Relaxed structures from a DFT study of P at the coincidence interface of Rh(111) with N-terminated WC-type TaN(0001)

They can include metastable forms and reference structures, such as a clean host or a free molecule. Learned potentials proposed many of the starting structures, and made any amorphous part.

A periodic cell (N52PRh95Ta39), relaxed in r2SCAN with the first 42 atoms held:
187
Lattice="10.7495 0 0 -5.3747 9.3093 0 -5.3747 3.1031 22.7178" pbc="T T T"
Ta 5.364 3.093 19.242
Ta -2.479 3.802 19.221
Ta 3.282 5.258 19.212
Ta -4.564 5.951 19.209
Ta -1.654 6.655 19.212
Ta 1.223 7.398 19.221
Ta -6.622 8.13 19.209
Ta -3.706 8.823 19.209
Ta -0.821 9.541 19.242
Ta -8.687 10.27 19.242
Ta -5.771 10.991 19.212
Ta -2.888 11.704 19.221
Ta 0.41 4.532 19.253
N -2.947 5.473 20.343
N 2.905 6.968 20.343
N -4.964 7.635 20.312
N -4.101 10.463 20.343
N -0.821 3.292 20.441
N 2.099 4.085 20.441
N -5.826 4.811 20.35
N -0.047 6.218 20.441
N -2.087 8.3 20.35
N 0.832 9.041 20.45
N -6.979 9.793 20.35
N -1.27 11.221 20.45
N -9.081 11.952 20.45
Rh 0.444 7.637 22.11
Rh -7.671 12.317 22.11
Rh -2.291 12.259 22.11
Rh 1.814 5.198 22.228
Rh -6.22 5.251 22.236
Rh -3.533 5.37 22.234
Rh -0.868 5.414 22.228
Rh -7.641 7.527 22.234
Rh -2.272 7.739 22.236
Rh -9.038 9.901 22.182
Rh -6.401 9.914 22.236
Rh -3.719 10.006 22.234
Rh -0.965 10.03 22.182
Rh -10.265 12.283 22.182
Rh -5.089 12.293 22.228
Rh -4.964 7.635 22.28
Rh -3.611 8.41 1.644
Rh 4.434 8.436 1.648
Rh 0.437 1.435 1.685
Rh 5.778 1.436 1.685
Rh 8.484 1.423 1.675
Rh 3.112 1.451 1.662
Rh -0.931 3.749 1.696
Rh 7.121 3.738 1.668
Rh 1.754 3.778 1.694
Rh 4.436 3.787 1.679
Rh -2.305 6.059 1.682
Rh 0.384 6.084 1.695
Rh 3.076 6.119 1.682
Rh 5.762 6.08 1.651
Rh -0.963 8.405 1.675
Rh 1.725 8.427 1.665
Rh -0.95 0.671 3.844
Rh 1.736 0.664 3.842
Rh 4.428 0.67 3.85
Rh 7.109 0.668 3.849
Rh -4.972 7.649 3.846
Rh -2.292 7.653 3.847
Rh 3.097 7.651 3.849
Rh -2.305 2.995 3.87
Rh 0.392 2.984 3.87
Rh 3.093 2.986 3.864
Rh 5.774 2.992 3.858
Rh -3.639 5.322 3.861
Rh -0.957 5.321 3.873
Rh 1.751 5.316 3.862
Rh 4.442 5.318 3.854
Rh 0.398 7.652 3.852
Rh 0.393 4.527 6.018
Rh 3.085 4.541 6.043
Rh -3.642 6.878 6.035
Rh -0.95 6.871 6.038
Rh 1.751 6.874 6.007
Rh 4.427 6.883 6.037
Rh -4.984 9.219 6.031
Rh -2.314 9.212 6.014
Rh 0.394 9.206 6.042
Rh 3.101 9.23 6.007
Rh -0.959 2.233 6.059
Rh 1.738 2.22 6.053
Rh 4.422 2.21 6.074
Rh 7.102 2.221 6.083
Rh 5.763 4.541 6.066
Rh -2.302 4.551 6.076
Rh 0.323 1.465 8.25
Rh 1.717 3.73 8.233
Rh 0.458 6.071 8.174
Rh 3.142 6.052 8.212
Rh 5.793 6.101 8.231
Rh 1.805 8.415 8.163
Rh 4.42 8.439 8.218
Rh -3.666 8.457 8.204
Rh -0.962 8.47 8.222
Rh 3.042 1.441 8.254
Rh 5.766 1.448 8.257
Rh 8.415 1.463 8.266
Rh 4.431 3.724 8.269
Rh -0.984 3.821 8.26
Rh 7.111 3.788 8.288
Rh -2.28 6.139 8.25
P 0.429 7.72 9.845
Rh 0.246 3.115 10.427
Rh 1.865 5.213 10.378
Rh 4.514 5.244 10.417
Rh -3.545 5.408 10.426
Rh 3.097 7.51 10.417
Rh -5.005 7.664 10.374
Rh -2.382 7.816 10.385
Rh -6.491 9.958 10.418
Rh -3.795 10.029 10.417
Rh 5.83 2.926 10.485
Rh 2.989 2.952 10.526
Rh -1.061 10.032 10.498
Rh -2.319 3.088 10.551
Rh -0.691 5.875 10.56
Rh 1.523 9.641 10.558
N 4.136 1.9 12.206
N 7.05 2.624 12.2
N -0.832 3.288 12.216
N 2.106 4.082 12.232
N 4.948 4.812 12.296
N -2.912 5.471 12.3
N 2.851 6.969 12.32
N -4.957 7.631 12.342
N -2.095 8.296 12.312
N 0.879 9.046 12.34
N -7 9.782 12.311
N -4.101 10.455 12.316
N 0.021 6.195 12.361
Ta 2.505 2.389 13.433
Ta 5.377 3.094 13.418
Ta -2.476 3.797 13.431
Ta 0.425 4.494 13.433
Ta 3.296 5.255 13.442
Ta -4.548 5.94 13.447
Ta -1.641 6.648 13.448
Ta -6.616 8.112 13.437
Ta -0.818 9.533 13.43
Ta 2.066 10.274 13.441
Ta -5.761 10.979 13.436
Ta 1.224 7.387 13.505
Ta -3.696 8.818 13.456
N -3.721 2.615 14.915
N -0.816 3.323 14.921
N 2.07 4.052 14.922
N 4.963 4.757 14.927
N -2.89 5.46 14.933
N 2.894 6.916 14.943
N -4.959 7.626 14.939
N -2.057 8.345 14.938
N 0.814 9.075 14.95
N -7.026 9.781 14.931
N -4.113 10.502 14.934
N -1.233 11.214 14.909
N -0.005 6.178 14.959
Ta 2.487 2.382 16.331
Ta 5.376 3.094 16.331
Ta -2.478 3.804 16.331
Ta 0.414 4.523 16.342
Ta 3.306 5.244 16.331
Ta -4.548 5.952 16.328
Ta -1.653 6.666 16.337
Ta 1.235 7.393 16.349
Ta -6.616 8.111 16.329
Ta -3.713 8.824 16.331
Ta -0.825 9.543 16.339
Ta 2.066 10.258 16.34
Ta -5.78 10.973 16.329
N -0.819 3.332 17.744
N 2.064 4.059 17.745
N 4.955 4.761 17.73
N -2.898 5.462 17.724
N -0.007 6.189 17.75
N 2.881 6.927 17.728
N -4.961 7.631 17.716
N -2.059 8.345 17.733
N -7.029 9.79 17.731
N -4.116 10.504 17.724
N -3.721 2.614 17.754
N 0.819 9.069 17.76
N -1.235 11.218 17.755

A periodic cell (N52PRh95Ta39), relaxed in r2SCAN with the first 42 atoms held:
187
Lattice="10.7495 0 0 -5.3747 9.3093 0 -5.3747 3.1031 22.7178" pbc="T T T"
Ta 5.364 3.093 19.242
Ta -2.479 3.802 19.221
Ta 3.282 5.258 19.212
Ta -4.564 5.951 19.209
Ta -1.654 6.655 19.212
Ta 1.223 7.398 19.221
Ta -6.622 8.13 19.209
Ta -3.706 8.823 19.209
Ta -0.821 9.541 19.242
Ta -8.687 10.27 19.242
Ta -5.771 10.991 19.212
Ta -2.888 11.704 19.221
Ta 0.41 4.532 19.253
N -2.947 5.473 20.343
N 2.905 6.968 20.343
N -4.964 7.635 20.312
N -4.101 10.463 20.343
N -0.821 3.292 20.441
N 2.099 4.085 20.441
N -5.826 4.811 20.35
N -0.047 6.218 20.441
N -2.087 8.3 20.35
N 0.832 9.041 20.45
N -6.979 9.793 20.35
N -1.27 11.221 20.45
N -9.081 11.952 20.45
Rh 0.444 7.637 22.11
Rh -7.671 12.317 22.11
Rh -2.291 12.259 22.11
Rh 1.814 5.198 22.228
Rh -6.22 5.251 22.236
Rh -3.533 5.37 22.234
Rh -0.868 5.414 22.228
Rh -7.641 7.527 22.234
Rh -2.272 7.739 22.236
Rh -9.038 9.901 22.182
Rh -6.401 9.914 22.236
Rh -3.719 10.006 22.234
Rh -0.965 10.03 22.182
Rh -10.265 12.283 22.182
Rh -5.089 12.293 22.228
Rh -4.964 7.635 22.28
Rh 5.767 6.083 1.649
Rh 4.436 8.442 1.648
Rh 0.44 1.439 1.68
Rh 5.782 1.439 1.687
Rh 8.489 1.426 1.681
Rh 3.116 1.455 1.664
Rh 7.126 3.741 1.669
Rh -0.927 3.754 1.698
Rh 1.756 3.784 1.695
Rh 4.441 3.79 1.677
Rh -2.304 6.066 1.681
Rh 0.387 6.091 1.695
Rh 3.078 6.124 1.681
Rh -3.61 8.417 1.656
Rh -0.962 8.414 1.674
Rh 1.728 8.432 1.667
Rh 4.444 5.318 3.849
Rh -4.964 7.648 3.842
Rh -2.287 7.667 3.847
Rh -0.948 0.665 3.856
Rh 1.742 0.665 3.853
Rh 4.435 0.68 3.856
Rh 7.118 0.672 3.859
Rh -2.292 2.994 3.871
Rh 0.398 2.997 3.87
Rh 3.097 2.992 3.858
Rh 5.782 2.995 3.86
Rh -3.63 5.323 3.864
Rh -0.951 5.331 3.868
Rh 1.752 5.332 3.864
Rh 0.406 7.668 3.856
Rh 3.099 7.659 3.85
Rh -0.944 2.226 6.049
Rh 1.742 2.206 6.017
Rh 3.084 4.546 6.027
Rh 0.394 4.559 6.033
Rh -3.62 6.882 6.045
Rh -0.96 6.904 6.01
Rh 1.747 6.904 6.026
Rh 4.454 6.894 5.998
Rh -4.972 9.204 6.043
Rh 4.425 2.232 6.079
Rh 7.113 2.236 6.081
Rh -2.285 4.553 6.069
Rh 5.771 4.554 6.062
Rh -2.285 9.217 6.059
Rh 0.394 9.223 6.074
Rh 3.082 9.219 6.065
Rh 0.352 1.439 8.224
Rh 1.695 3.753 8.201
Rh 3.143 6.082 8.163
Rh 5.811 6.121 8.222
Rh -2.241 6.165 8.243
Rh 0.405 6.177 8.166
Rh 4.418 8.408 8.224
Rh -3.632 8.455 8.24
Rh 3.048 1.484 8.263
Rh 5.757 1.474 8.261
Rh 8.44 1.479 8.264
Rh -0.989 3.815 8.263
Rh 4.429 3.755 8.28
Rh 7.112 3.816 8.274
Rh -0.941 8.493 8.263
Rh 1.761 8.471 8.26
P 1.763 5.372 9.88
Rh 0.198 2.92 10.433
Rh 4.584 5.292 10.415
Rh -3.515 5.437 10.422
Rh 3.006 7.415 10.419
Rh -4.981 7.66 10.382
Rh -2.259 7.773 10.421
Rh -6.413 9.906 10.406
Rh -3.729 10.038 10.417
Rh 5.8 3.028 10.474
Rh -2.341 3.104 10.529
Rh -0.568 5.434 10.461
Rh 0.422 7.833 10.523
Rh 1.734 10.02 10.453
Rh -1.049 10.163 10.508
Rh 2.791 3.322 10.574
N 4.141 1.877 12.242
N 7.046 2.609 12.186
N -0.801 3.278 12.232
N 0.835 9.02 12.198
N 2.112 4 12.339
N 4.928 4.802 12.307
N -2.924 5.464 12.31
N -0.041 6.169 12.282
N 2.923 6.911 12.335
N -4.965 7.615 12.348
N -2.094 8.294 12.317
N -6.976 9.758 12.3
N -4.086 10.448 12.327
Ta 5.385 3.078 13.423
Ta -2.472 3.776 13.432
Ta 0.421 4.508 13.433
Ta -4.551 5.923 13.447
Ta -1.65 6.638 13.45
Ta 1.231 7.37 13.434
Ta -0.808 9.518 13.419
Ta 2.071 10.249 13.412
Ta -5.773 10.968 13.448
Ta 2.505 2.357 13.458
Ta 3.288 5.226 13.474
Ta -6.626 8.108 13.452
Ta -3.712 8.799 13.455
N -3.718 2.6 14.905
N -0.823 3.32 14.921
N 4.966 4.746 14.934
N -2.894 5.451 14.935
N -0.006 6.183 14.934
N 2.878 6.915 14.944
N -4.962 7.621 14.943
N -2.06 8.338 14.934
N 0.823 9.057 14.908
N -7.035 9.779 14.929
N -4.122 10.489 14.943
N -1.223 11.202 14.922
N 2.066 4.043 14.955
Ta 2.487 2.375 16.341
Ta 5.378 3.085 16.333
Ta -2.48 3.798 16.33
Ta 0.412 4.52 16.341
Ta 3.303 5.239 16.339
Ta -4.549 5.946 16.33
Ta -1.654 6.662 16.333
Ta 1.234 7.389 16.332
Ta -6.62 8.107 16.331
Ta -3.715 8.817 16.332
Ta -0.823 9.535 16.332
Ta 2.065 10.251 16.328
Ta -5.785 10.969 16.332
N -0.82 3.33 17.745
N 2.062 4.056 17.748
N 4.955 4.756 17.733
N -2.898 5.459 17.724
N -0.007 6.188 17.745
N 2.877 6.926 17.726
N -4.963 7.627 17.717
N -2.058 8.342 17.731
N -7.033 9.786 17.73
N -4.117 10.498 17.727
N -3.721 2.607 17.753
N 0.82 9.064 17.753
N -1.233 11.211 17.756

A periodic cell (N52PRh95Ta39), relaxed in r2SCAN with the first 42 atoms held:
187
Lattice="10.7495 0 0 -5.3747 9.3093 0 -5.3747 3.1031 22.7178" pbc="T T T"
Ta 5.364 3.093 19.242
Ta -2.479 3.802 19.221
Ta 3.282 5.258 19.212
Ta -4.564 5.951 19.209
Ta -1.654 6.655 19.212
Ta 1.223 7.398 19.221
Ta -6.622 8.13 19.209
Ta -3.706 8.823 19.209
Ta -0.821 9.541 19.242
Ta -8.687 10.27 19.242
Ta -5.771 10.991 19.212
Ta -2.888 11.704 19.221
Ta 0.41 4.532 19.253
N -2.947 5.473 20.343
N 2.905 6.968 20.343
N -4.964 7.635 20.312
N -4.101 10.463 20.343
N -0.821 3.292 20.441
N 2.099 4.085 20.441
N -5.826 4.811 20.35
N -0.047 6.218 20.441
N -2.087 8.3 20.35
N 0.832 9.041 20.45
N -6.979 9.793 20.35
N -1.27 11.221 20.45
N -9.081 11.952 20.45
Rh 0.444 7.637 22.11
Rh -7.671 12.317 22.11
Rh -2.291 12.259 22.11
Rh 1.814 5.198 22.228
Rh -6.22 5.251 22.236
Rh -3.533 5.37 22.234
Rh -0.868 5.414 22.228
Rh -7.641 7.527 22.234
Rh -2.272 7.739 22.236
Rh -9.038 9.901 22.182
Rh -6.401 9.914 22.236
Rh -3.719 10.006 22.234
Rh -0.965 10.03 22.182
Rh -10.265 12.283 22.182
Rh -5.089 12.293 22.228
Rh -4.964 7.635 22.28
Rh 5.775 6.048 1.647
Rh -3.598 8.377 1.649
Rh 4.446 8.406 1.649
Rh 0.448 1.402 1.678
Rh 3.121 1.421 1.662
Rh 5.789 1.41 1.682
Rh 8.499 1.392 1.671
Rh -0.916 3.719 1.698
Rh 7.136 3.711 1.664
Rh 1.763 3.754 1.694
Rh 4.445 3.763 1.677
Rh -2.289 6.03 1.68
Rh 0.399 6.059 1.695
Rh 3.086 6.095 1.684
Rh -0.949 8.378 1.675
Rh 1.737 8.402 1.666
Rh -0.929 0.604 3.848
Rh 1.762 0.603 3.848
Rh 4.452 0.623 3.842
Rh 7.138 0.618 3.845
Rh 5.792 2.946 3.849
Rh -4.955 7.593 3.844
Rh -2.267 7.6 3.844
Rh -2.273 2.943 3.854
Rh 0.416 2.933 3.864
Rh 3.109 2.943 3.854
Rh -3.617 5.274 3.859
Rh -0.925 5.267 3.866
Rh 1.774 5.277 3.874
Rh 4.459 5.271 3.854
Rh 0.43 7.607 3.858
Rh 3.115 7.602 3.86
Rh -0.93 2.155 6.045
Rh 1.747 2.154 6.012
Rh 4.445 2.158 6.043
Rh 7.152 2.174 6.03
Rh 0.428 4.47 6.048
Rh -3.604 6.8 6.042
Rh -0.909 6.783 6.009
Rh 4.452 6.813 6.039
Rh -4.949 9.135 6.039
Rh -2.26 9.123 6.018
Rh 0.44 9.145 6.033
Rh -2.262 4.478 6.055
Rh 3.107 4.476 6.055
Rh 5.791 4.476 6.056
Rh 1.767 6.815 6.062
Rh 3.109 9.149 6.055
Rh 0.363 1.34 8.223
Rh 3.071 1.337 8.185
Rh 5.811 1.382 8.194
Rh 1.778 3.611 8.237
Rh -0.937 3.699 8.231
Rh 0.49 5.988 8.238
Rh 3.138 5.974 8.243
Rh 5.814 6.021 8.228
Rh -2.224 6.07 8.226
Rh -3.614 8.342 8.227
Rh -0.875 8.316 8.159
Rh 4.439 8.339 8.229
Rh 8.423 1.383 8.256
Rh 4.465 3.664 8.268
Rh 7.154 3.729 8.256
Rh 1.784 8.321 8.271
P -0.909 9.858 9.897
Rh -0.821 5.245 10.349
Rh 0.318 2.861 10.377
Rh 1.929 4.966 10.432
Rh 4.547 5.19 10.411
Rh -3.497 5.374 10.409
Rh 3.143 7.469 10.417
Rh -4.95 7.564 10.375
Rh -2.104 7.852 10.43
Rh -6.477 9.871 10.399
Rh -2.229 3.046 10.533
Rh 5.945 2.979 10.512
Rh 1.446 9.798 10.503
Rh -3.803 9.896 10.469
Rh 3.358 2.513 10.57
Rh 0.556 7.338 10.579
N 7.009 2.664 12.229
N -0.848 3.314 12.222
N -0.038 6.267 12.232
N 4.099 1.933 12.328
N 2.063 4.148 12.273
N 4.925 4.853 12.321
N -2.953 5.505 12.312
N 2.902 6.979 12.321
N -4.981 7.655 12.341
N -2.044 8.393 12.329
N 0.784 9.108 12.28
N -6.996 9.801 12.304
N -4.132 10.506 12.315
Ta 2.465 2.437 13.446
Ta 5.354 3.132 13.439
Ta -2.49 3.825 13.434
Ta 0.379 4.562 13.41
Ta -1.67 6.692 13.439
Ta 1.217 7.435 13.443
Ta -3.709 8.844 13.438
Ta 2.054 10.29 13.426
Ta -5.785 11.017 13.448
Ta 3.273 5.281 13.453
Ta -4.559 5.984 13.458
Ta -6.636 8.157 13.453
Ta -0.833 9.582 13.486
N -3.73 2.635 14.919
N -0.832 3.357 14.919
N 2.047 4.084 14.93
N 4.948 4.784 14.94
N -2.905 5.489 14.936
N -0.02 6.217 14.919
N 2.869 6.948 14.939
N -4.967 7.655 14.941
N -2.077 8.366 14.943
N 0.822 9.089 14.937
N -7.041 9.808 14.932
N -4.132 10.528 14.934
N -1.247 11.25 14.947
Ta 2.475 2.404 16.339
Ta 5.367 3.114 16.342
Ta -2.488 3.824 16.331
Ta 0.403 4.547 16.333
Ta 3.292 5.266 16.335
Ta -4.558 5.973 16.332
Ta -1.664 6.687 16.331
Ta 1.226 7.412 16.337
Ta -6.626 8.132 16.331
Ta -3.724 8.844 16.331
Ta -0.834 9.561 16.348
Ta 2.059 10.276 16.337
Ta -5.791 10.995 16.33
N -0.824 3.347 17.743
N 2.055 4.074 17.745
N 4.948 4.774 17.734
N -2.903 5.475 17.724
N -0.012 6.202 17.744
N 2.872 6.941 17.726
N -4.967 7.645 17.717
N -2.065 8.356 17.734
N -7.037 9.802 17.731
N -4.124 10.516 17.726
N -3.725 2.625 17.756
N 0.816 9.079 17.759
N -1.241 11.23 17.76

A periodic cell (N52PRh95Ta39), relaxed in r2SCAN with the first 42 atoms held:
187
Lattice="10.7495 0 0 -5.3747 9.3093 0 -5.3747 3.1031 22.7178" pbc="T T T"
Ta 5.364 3.093 19.242
Ta -2.479 3.802 19.221
Ta 3.282 5.258 19.212
Ta -4.564 5.951 19.209
Ta -1.654 6.655 19.212
Ta 1.223 7.398 19.221
Ta -6.622 8.13 19.209
Ta -3.706 8.823 19.209
Ta -0.821 9.541 19.242
Ta -8.687 10.27 19.242
Ta -5.771 10.991 19.212
Ta -2.888 11.704 19.221
Ta 0.41 4.532 19.253
N -2.947 5.473 20.343
N 2.905 6.968 20.343
N -4.964 7.635 20.312
N -4.101 10.463 20.343
N -0.821 3.292 20.441
N 2.099 4.085 20.441
N -5.826 4.811 20.35
N -0.047 6.218 20.441
N -2.087 8.3 20.35
N 0.832 9.041 20.45
N -6.979 9.793 20.35
N -1.27 11.221 20.45
N -9.081 11.952 20.45
Rh 0.444 7.637 22.11
Rh -7.671 12.317 22.11
Rh -2.291 12.259 22.11
Rh 1.814 5.198 22.228
Rh -6.22 5.251 22.236
Rh -3.533 5.37 22.234
Rh -0.868 5.414 22.228
Rh -7.641 7.527 22.234
Rh -2.272 7.739 22.236
Rh -9.038 9.901 22.182
Rh -6.401 9.914 22.236
Rh -3.719 10.006 22.234
Rh -0.965 10.03 22.182
Rh -10.265 12.283 22.182
Rh -5.089 12.293 22.228
Rh -4.964 7.635 22.28
Rh 0.444 1.427 1.69
Rh 3.119 1.442 1.676
Rh 5.784 1.429 1.7
Rh 8.488 1.415 1.686
Rh -0.923 3.742 1.705
Rh 7.128 3.73 1.676
Rh 1.76 3.773 1.705
Rh 4.443 3.778 1.687
Rh -2.296 6.053 1.69
Rh 0.391 6.08 1.705
Rh 3.08 6.113 1.69
Rh 5.768 6.073 1.654
Rh -3.603 8.402 1.655
Rh -0.954 8.402 1.687
Rh 1.73 8.423 1.677
Rh 4.438 8.43 1.655
Rh 1.755 0.648 3.868
Rh -0.939 0.65 3.86
Rh 4.439 0.656 3.88
Rh 7.125 0.652 3.88
Rh -2.285 2.978 3.876
Rh 0.411 2.975 3.886
Rh 3.103 2.977 3.876
Rh 5.786 2.981 3.88
Rh -3.628 5.309 3.868
Rh -0.942 5.309 3.886
Rh 1.757 5.314 3.885
Rh 4.445 5.306 3.86
Rh -4.965 7.636 3.854
Rh -2.279 7.641 3.86
Rh 0.41 7.643 3.876
Rh 3.1 7.641 3.867
Rh -3.626 6.85 6.043
Rh 4.433 6.869 6.042
Rh -4.956 9.19 6.042
Rh -0.937 2.21 6.066
Rh 1.761 2.203 6.074
Rh 4.438 2.197 6.094
Rh 7.12 2.21 6.094
Rh -2.287 4.526 6.074
Rh 0.408 4.533 6.067
Rh 3.092 4.529 6.066
Rh 5.77 4.527 6.07
Rh -0.932 6.859 6.065
Rh 1.749 6.87 6.073
Rh -2.268 9.181 6.069
Rh 0.415 9.191 6.094
Rh 3.096 9.201 6.069
Rh 0.366 1.422 8.237
Rh -2.267 6.125 8.237
Rh 3.122 6.055 8.236
Rh 5.778 6.099 8.227
Rh -3.634 8.402 8.228
Rh 4.451 8.408 8.226
Rh 3.079 1.404 8.287
Rh 5.782 1.43 8.28
Rh 8.435 1.451 8.273
Rh 1.743 3.713 8.26
Rh 4.438 3.719 8.273
Rh -0.971 3.786 8.261
Rh 7.109 3.785 8.287
Rh 0.449 6.101 8.26
Rh -0.902 8.432 8.273
Rh 1.782 8.413 8.286
Rh 0.269 2.971 10.418
Rh 1.827 5.196 10.412
Rh 4.492 5.252 10.409
Rh -0.877 5.433 10.417
Rh -3.603 5.472 10.417
Rh 3.226 7.535 10.418
Rh -2.262 7.713 10.408
Rh -6.387 9.942 10.408
Rh -3.777 9.903 10.416
Rh 2.994 2.89 10.548
Rh 5.811 2.989 10.495
Rh -2.314 3.114 10.548
P -4.959 7.639 10.55
Rh 0.538 7.598 10.548
Rh 1.742 9.933 10.495
Rh -0.961 9.987 10.494
N 4.124 1.915 12.193
N 7.036 2.625 12.193
N -0.83 3.284 12.216
N 2.112 4.081 12.215
N -0.05 6.231 12.216
N 0.82 9.057 12.193
N 4.957 4.831 12.297
N -2.972 5.49 12.315
N 2.932 6.983 12.316
N -4.965 7.636 12.283
N -2.121 8.32 12.298
N -6.979 9.755 12.298
N -4.103 10.434 12.316
Ta 2.486 2.39 13.425
Ta 5.366 3.102 13.409
Ta -2.482 3.806 13.424
Ta 0.411 4.532 13.393
Ta 3.284 5.26 13.428
Ta -1.657 6.657 13.429
Ta 1.228 7.401 13.424
Ta -0.829 9.54 13.409
Ta 2.068 10.265 13.41
Ta -5.77 10.989 13.429
Ta -4.564 5.95 13.483
Ta -6.625 8.132 13.483
Ta -3.704 8.825 13.483
N -3.724 2.616 14.9
N -0.819 3.338 14.909
N 2.059 4.064 14.909
N 4.95 4.758 14.929
N -2.895 5.463 14.933
N -0.009 6.194 14.909
N 2.869 6.929 14.933
N -4.964 7.635 14.937
N -2.055 8.351 14.929
N 0.817 9.071 14.901
N -7.039 9.797 14.929
N -4.118 10.514 14.933
N -1.238 11.22 14.901
Ta 2.483 2.389 16.326
Ta 5.371 3.096 16.326
Ta -2.482 3.808 16.325
Ta 0.41 4.532 16.323
Ta 3.296 5.251 16.326
Ta -4.554 5.956 16.332
Ta -1.655 6.672 16.326
Ta 1.229 7.398 16.325
Ta -6.624 8.119 16.332
Ta -3.716 8.83 16.332
Ta -0.827 9.546 16.327
Ta 2.061 10.263 16.327
Ta -5.785 10.983 16.326
N -0.82 3.338 17.739
N 2.06 4.064 17.739
N 4.95 4.763 17.729
N -2.899 5.465 17.723
N -0.009 6.194 17.74
N 2.874 6.931 17.723
N -4.964 7.635 17.718
N -2.059 8.348 17.729
N -7.034 9.794 17.729
N -4.118 10.508 17.723
N -3.724 2.615 17.751
N 0.817 9.07 17.75
N -1.237 11.22 17.75
